Relaxed structures from a DFT study of a Si dangling bond (backed by two Si and one O) near the interface of Al2O3 on Si(001)

They can include metastable forms and reference structures, such as a clean host or a free molecule. Learned potentials proposed many of the starting structures, and made any amorphous part.

A reaction's end (Al54H6O94Si104), relaxed in HSE06:
258
Lattice="10.8885 0 0 0 10.8885 0 0.0498 0.3116 31.9149" pbc="T T T"
O 1.428 4.248 0.077
O 4.019 7.106 0.125
Si 0.222 5.308 0.541
Si 5.098 5.941 0.536
Si 5.999 10.442 0.506
Si 8.37 2.597 0.554
Si 10.692 0.472 0.686
Si 2.545 3.202 0.722
Si 3.027 8.264 0.728
Si 7.728 8.784 0.665
Si 6.862 1.356 1.842
Si 1.37 6.975 1.819
Si 9.549 4.186 1.887
Si 6.79 6.994 1.853
Si 9.489 9.725 1.893
Si 1.417 1.57 1.984
Si 4.101 4.359 1.986
Si 4.299 9.696 2.003
Si 2.835 0.174 3.242
Si 5.511 2.859 3.154
Si 8.192 5.613 3.171
Si 0.027 8.337 3.179
Si 10.882 2.881 3.335
Si 2.703 5.679 3.316
Si 8.2 0.162 3.352
Si 5.531 8.292 3.379
Si 6.847 4.238 4.55
Si 4.151 1.561 4.6
Si 1.376 4.271 4.647
Si 9.549 6.982 4.564
Si 1.411 9.694 4.556
Si 9.554 1.525 4.691
Si 4.097 6.982 4.678
Si 6.874 9.667 4.707
Si 5.484 5.585 5.949
Si 0.066 0.15 5.963
Si 5.485 0.184 5.988
Si 2.765 2.899 5.964
Si 8.185 2.916 5.984
Si 0.015 5.64 5.972
Si 8.24 8.309 6.012
Si 2.742 8.361 5.984
Si 1.408 1.524 7.328
Si 4.126 4.251 7.321
Si 9.555 4.272 7.338
Si 6.842 6.949 7.331
Si 1.392 6.99 7.34
Si 4.109 9.71 7.341
Si 9.603 9.693 7.338
Si 6.843 1.545 7.354
Si 2.752 0.168 8.702
Si 8.233 0.172 8.684
Si 0.031 2.888 8.679
Si 5.473 2.912 8.692
Si 2.773 5.615 8.675
Si 8.204 5.618 8.707
Si 5.482 8.333 8.679
Si 0.053 8.352 8.706
Si 4.116 1.54 10.027
Si 1.4 4.255 10.024
Si 9.564 7.009 10.043
Si 6.866 9.694 10.032
Si 9.568 1.534 10.078
Si 6.843 4.258 10.057
Si 4.136 6.963 10.053
Si 1.395 9.702 10.083
Si 5.521 0.211 11.351
Si 2.744 2.875 11.379
Si 8.171 2.887 11.425
Si 0.039 5.638 11.358
Si 5.535 5.64 11.433
Si 2.765 8.316 11.401
Si 8.21 8.345 11.429
Si 0.029 0.167 11.46
Si 4.187 9.708 12.647
Si 4.165 4.203 12.684
Si 9.527 4.321 12.696
Si 1.404 1.54 12.795
Si 6.82 1.525 12.824
Si 1.384 6.956 12.761
Si 6.905 6.991 12.848
Si 9.522 9.71 12.835
Si 10.836 2.967 14.029
Si 2.825 5.549 13.99
Si 2.864 11.009 14.035
Si 10.885 8.299 14.14
Si 5.54 8.463 14.083
Si 8.145 0.183 14.242
Si 5.444 2.898 14.173
Si 8.263 5.591 14.232
Si 4.157 7.01 15.23
Si 1.428 4.22 15.331
Si 1.446 9.69 15.339
Si 4.085 1.49 15.534
Si 9.488 1.689 15.487
Si 6.811 4.233 15.566
Si 9.608 6.979 15.661
Si 6.768 9.745 15.695
Si 0.436 0.61 16.372
Si 2.109 2.285 16.496
Si 5.712 5.999 16.641
Si 2.681 8.158 16.597
Si 0.522 5.833 16.737
Si 7.963 2.744 17.036
Si 8.009 8.183 16.99
Si 5.604 0.504 17.083
O 1.582 7.036 17.131
O 6.887 7 17.24
O 7.028 1.367 17.499
H 0.148 0.332 17.81
O 4.803 3.096 17.796
H 4.92 5.611 17.814
O 3.592 8.719 17.793
H 3.911 2.9 18.113
O 2.162 2.371 18.178
O 0.452 5.07 18.191
O 8.547 8.813 18.371
O 8.324 3.352 18.468
H 5.157 3.708 18.471
O 5.237 0.369 18.723
Al 1.036 3.649 19.239
Al 1.614 0.868 19.262
O 1.493 10.05 19.289
Al 7.043 0.904 19.392
Al 3.738 8.275 19.448
O 8.801 0.623 19.611
O 2.482 4.659 19.629
O 5.442 7.623 19.634
O 0.357 2.065 19.681
Al 1.152 6.065 19.739
O 5.347 4.745 19.836
O 7.916 5.602 19.863
Al 8.662 9.649 19.926
O 2.251 7.482 19.995
Al 6.261 6.157 20.066
O 10.691 7.224 20.088
Al 7.718 3.764 20.151
O 6.61 2.327 20.298
O 6.934 10.186 20.326
Al 4.454 0.235 20.388
Al 0.862 8.795 20.356
O 2.913 1.094 20.47
Al 9.858 1.591 20.635
Al 3.866 4.466 20.644
O 0.242 4.703 20.554
Al 9.131 6.626 20.701
O 4.29 9.43 20.674
O 10.175 9.634 20.816
Al 6.029 8.754 20.954
O 8.086 8.102 21.074
O 9.109 3.125 21.174
O 4.143 3.051 21.649
O 6.127 6.585 21.811
O 5.249 0.751 21.895
O 10.642 0.93 22.045
Al 2.809 1.924 22.042
Al 5.873 2.512 22.053
O 6.958 4.055 22.051
Al 10.457 4.433 22.146
O 3.406 5.523 22.053
O 1.386 9.21 22.117
O 9.096 5.687 22.229
O 1.533 3.145 22.367
Al 10.652 10.035 22.523
O 6.223 9.144 22.722
Al 4.679 6.477 22.783
O 7.383 1.674 22.898
Al 8.216 8.444 22.876
Al 6.681 10.937 22.886
Al 8.343 3.122 22.979
Al 2.175 4.655 23.011
O 0.723 5.611 23.061
Al 7.241 5.576 23.098
O 10.005 8.308 23.184
O 8.358 10.216 23.245
O 2.182 0.911 23.321
O 3.999 7.978 23.262
Al 2.44 8.772 23.41
Al 0.436 1.8 23.52
O 10.087 3.166 23.45
O 5.318 2.741 23.97
O 5.504 5.57 24.009
Al 10.915 7 23.953
O 7.666 7.155 23.954
O 10.749 10.831 24.245
O 7.977 4.355 24.309
Al 4.994 9.193 24.27
O 3.002 4.137 24.452
O 5.745 10.838 24.477
O 1.482 7.845 24.577
Al 4.769 4.203 24.718
O 3.215 9.773 24.706
Al 9.135 10.483 24.833
Al 2.171 0.45 25.08
Al 5.102 1.43 25.085
O 1.066 2.054 25.298
O 10.278 6.159 25.363
Al 8.891 5.073 25.594
Al 7.408 7.687 25.641
O 5.721 8.305 25.64
O 3.471 1.576 25.683
O 8.564 9.048 25.694
Al 2.348 3.146 25.862
O 8.548 0.599 26.185
Al 2.013 8.443 26.202
O 7.74 6.109 26.438
O 1.462 10.228 26.437
O 4.515 4.345 26.491
O 5.889 2.013 26.571
O 1.868 4.897 26.602
O 9.885 4.232 26.813
O 3.485 7.441 26.754
Al 0.293 5.753 26.926
Al 3.424 5.709 27.069
Al 7.367 1.372 27.191
O 0.815 7.527 27.185
Al 5.207 8.121 27.416
Al 8.24 9.764 27.352
O 2.773 2.882 27.724
Al 4.751 2.869 27.69
O 7.262 8.295 27.667
Al 0.43 10.871 27.744
O 9.952 9.736 27.936
Al 9.686 2.99 27.998
O 7.977 2.656 28.176
Al 7.632 6.598 28.162
O 7.07 10.89 28.228
O 10.632 1.532 28.33
O 5.67 6.548 28.255
O 4.708 9.432 28.38
O 9.45 6.9 28.529
Al 10.65 8.149 28.475
O 0.522 5.242 28.687
O 4.451 1.361 28.791
Al 1.922 4.209 28.812
O 3.341 5.281 28.841
O 1.811 10.961 28.94
Al 2.722 1.556 28.957
O 5.625 3.787 28.962
Al 5.471 10.756 29.133
O 7.977 5.237 29.286
Al 5.022 5.41 29.418
Al 7.309 3.649 29.534
Al 9.827 5.424 29.622
O 9.912 3.525 29.681
O 1.66 2.724 29.866
O 0.559 8.624 29.873
Al 10.873 2.098 30.176
Al 1.403 9.968 30.384
O 5.714 10.917 30.85
O 0.409 0.466 31.041
O 5.525 5.589 31.037
O 7.546 3.185 31.159
O 10.296 6.024 31.174
H 8.201 8.717 31.199
O 2.606 9.623 31.515
H 3.389 2.876 31.552
O 9.791 2.013 31.89

A reaction's end (Al54H6O94Si104), relaxed in HSE06:
258
Lattice="10.8885 0 0 0 10.8885 0 0.0498 0.3116 31.9149" pbc="T T T"
O 1.455 4.258 0.057
O 4.041 7.104 0.118
Si 0.239 5.303 0.535
Si 5.115 5.936 0.533
Si 6.014 10.437 0.506
Si 8.377 2.59 0.557
Si 10.703 0.46 0.689
Si 2.565 3.204 0.705
Si 3.043 8.261 0.716
Si 7.748 8.781 0.656
Si 6.88 1.344 1.846
Si 1.392 6.968 1.812
Si 6.815 6.987 1.841
Si 9.575 4.174 1.882
Si 9.506 9.714 1.893
Si 1.44 1.567 1.967
Si 4.121 4.352 1.98
Si 4.318 9.686 1.998
Si 5.535 2.853 3.147
Si 2.86 0.173 3.23
Si 8.222 5.608 3.159
Si 0.053 8.331 3.173
Si 0.023 2.873 3.328
Si 2.727 5.673 3.309
Si 8.224 0.153 3.353
Si 5.557 8.283 3.37
Si 6.882 4.229 4.534
Si 1.443 9.688 4.543
Si 4.179 1.553 4.592
Si 1.407 4.262 4.641
Si 9.579 6.972 4.555
Si 9.588 1.515 4.684
Si 4.128 6.97 4.67
Si 6.901 9.654 4.703
Si 5.526 5.573 5.934
Si 0.104 0.141 5.953
Si 5.516 0.176 5.981
Si 2.8 2.892 5.958
Si 8.221 2.91 5.972
Si 0.048 5.633 5.964
Si 8.273 8.297 6.005
Si 2.776 8.357 5.971
Si 1.448 1.512 7.319
Si 6.883 1.536 7.34
Si 4.176 4.238 7.307
Si 9.593 4.261 7.328
Si 6.88 6.93 7.322
Si 1.431 6.985 7.326
Si 4.143 9.701 7.333
Si 9.644 9.681 7.324
Si 2.831 5.616 8.646
Si 2.792 0.159 8.7
Si 8.279 0.163 8.663
Si 0.075 2.88 8.664
Si 5.515 2.894 8.687
Si 8.245 5.603 8.701
Si 0.094 8.345 8.698
Si 5.52 8.319 8.662
Si 4.167 1.518 10.03
Si 1.474 4.246 9.981
Si 4.174 6.962 10.048
Si 9.612 6.994 10.032
Si 6.916 9.675 9.999
Si 9.616 1.52 10.06
Si 6.887 4.239 10.053
Si 1.434 9.694 10.082
Si 5.576 0.165 11.336
Si 0.134 5.632 11.309
Si 2.796 2.875 11.364
Si 8.223 2.862 11.413
Si 5.575 5.632 11.415
Si 2.804 8.315 11.409
Si 8.254 8.341 11.408
Si 0.073 0.164 11.459
Si 9.646 4.295 12.615
Si 4.208 4.205 12.678
Si 4.241 9.689 12.666
Si 1.456 1.548 12.785
Si 6.878 1.468 12.803
Si 1.428 6.948 12.765
Si 6.946 6.986 12.818
Si 9.56 9.7 12.825
Si 2.934 0.158 14.025
Si 10.886 2.959 14.032
Si 2.872 5.549 14.004
Si 5.521 2.871 14.109
Si 8.408 5.602 14.088
Si 0.028 8.302 14.138
Si 5.555 8.398 14.115
Si 8.186 11.026 14.268
Si 1.463 4.236 15.338
Si 7.049 4.169 15.332
Si 4.208 6.937 15.325
Si 1.514 9.705 15.289
Si 4.147 1.545 15.542
Si 9.558 1.646 15.496
Si 9.605 6.968 15.64
Si 6.779 9.681 15.72
Si 0.552 0.63 16.353
Si 5.84 5.715 16.506
Si 2.192 2.351 16.55
Si 2.703 8.19 16.592
Si 0.532 5.87 16.716
Si 8.026 2.736 17.001
Si 7.935 8.046 17.022
Si 5.623 0.486 17.068
O 1.522 7.134 17.08
O 6.84 6.809 17.275
O 5.19 4.546 17.43
O 6.999 1.424 17.48
H 0.234 0.334 17.782
O 3.546 8.819 17.81
H 3.855 6.457 17.992
O 2.134 2.433 18.215
O 0.475 5.127 18.179
O 8.367 3.358 18.435
H 5.106 4.617 18.422
O 8.477 8.705 18.39
H 3.464 6.022 18.452
O 5.213 0.445 18.712
Al 0.975 3.676 19.242
Al 1.58 0.908 19.252
O 1.432 10.093 19.316
Al 7.019 0.923 19.389
Al 3.7 8.273 19.442
O 8.772 0.61 19.585
O 0.311 2.083 19.688
O 2.385 4.688 19.737
O 5.418 7.635 19.671
Al 1.083 6.094 19.771
O 5.229 4.833 19.874
O 7.879 5.58 19.887
Al 8.62 9.611 19.913
O 2.195 7.516 20.008
Al 7.752 3.751 20.12
Al 6.242 6.175 20.14
O 10.645 7.259 20.113
O 6.591 2.368 20.269
O 6.908 10.185 20.291
Al 4.402 0.276 20.376
Al 0.821 8.826 20.368
O 2.862 1.123 20.486
O 0.086 4.745 20.509
Al 9.828 1.559 20.635
O 4.245 9.467 20.646
Al 3.792 4.473 20.704
Al 9.117 6.587 20.728
O 10.12 9.648 20.826
Al 5.969 8.807 20.943
O 8.057 8.078 21.082
O 9.083 3.093 21.189
O 4.101 3.052 21.68
O 5.253 0.759 21.861
O 6.111 6.568 21.869
Al 2.707 1.98 22.035
Al 5.849 2.524 22.05
O 10.602 0.924 22.061
O 6.925 4.054 22.07
O 3.381 5.544 22.109
O 1.339 9.232 22.137
Al 10.467 4.394 22.154
O 1.462 3.243 22.295
O 9.07 5.658 22.265
Al 10.594 10.032 22.533
O 6.178 9.157 22.71
Al 4.662 6.484 22.83
O 7.36 1.675 22.897
Al 8.174 8.433 22.872
Al 6.651 10.948 22.886
Al 8.314 3.128 22.983
Al 2.141 4.685 23.043
O 0.69 5.635 23.059
Al 7.216 5.566 23.123
O 9.965 8.313 23.2
O 8.316 10.206 23.25
O 2.105 0.993 23.345
O 3.968 7.986 23.278
Al 2.406 8.779 23.415
O 10.057 3.147 23.481
Al 0.34 1.742 23.592
O 5.297 2.739 23.983
Al 10.875 7.006 23.964
O 7.633 7.158 23.971
O 5.47 5.572 24.062
O 7.945 4.345 24.332
Al 4.961 9.21 24.269
O 10.683 10.847 24.263
O 2.96 4.101 24.458
O 5.726 10.847 24.479
O 1.449 7.855 24.59
Al 4.728 4.191 24.731
O 3.194 9.824 24.658
Al 9.073 10.479 24.844
Al 2.16 0.462 25.094
Al 5.081 1.435 25.097
O 1.021 2.034 25.361
O 10.25 6.154 25.373
Al 8.86 5.071 25.607
O 5.684 8.319 25.648
O 3.45 1.583 25.705
Al 7.369 7.687 25.654
O 8.526 9.046 25.713
Al 2.307 3.144 25.888
O 8.513 0.599 26.198
Al 1.961 8.422 26.228
O 1.441 10.212 26.434
O 4.472 4.334 26.506
O 7.713 6.111 26.452
O 5.862 2.012 26.587
O 1.84 4.904 26.589
O 9.856 4.23 26.828
O 3.445 7.44 26.767
Al 0.265 5.737 26.934
Al 3.388 5.704 27.084
Al 7.338 1.371 27.208
O 0.771 7.513 27.202
Al 5.174 8.121 27.425
Al 8.209 9.758 27.371
O 2.733 2.886 27.75
Al 4.717 2.863 27.701
O 7.226 8.292 27.683
Al 0.405 10.868 27.74
O 9.927 9.732 27.947
Al 9.662 2.985 28.011
O 7.953 2.65 28.194
Al 7.603 6.594 28.176
O 7.042 10.886 28.24
O 10.605 1.524 28.343
O 5.634 6.542 28.256
O 4.676 9.429 28.395
Al 10.617 8.144 28.496
O 9.415 6.901 28.556
O 0.5 5.231 28.695
O 4.42 1.355 28.8
Al 1.895 4.201 28.865
O 3.31 5.278 28.86
O 1.788 10.949 28.933
Al 2.692 1.548 28.969
O 5.597 3.779 28.972
Al 5.444 10.752 29.143
O 7.951 5.228 29.294
Al 4.997 5.404 29.424
Al 7.28 3.643 29.548
Al 9.802 5.417 29.633
O 9.896 3.519 29.693
O 1.636 2.706 29.895
O 0.545 8.61 29.884
Al 10.846 2.082 30.186
Al 1.397 9.953 30.381
O 5.712 10.92 30.855
O 0.403 0.447 31.043
O 5.531 5.578 31.033
O 7.542 3.179 31.17
O 10.295 6.016 31.178
H 8.224 8.719 31.189
H 3.415 2.889 31.532
O 2.616 9.612 31.5
O 9.794 1.998 31.889
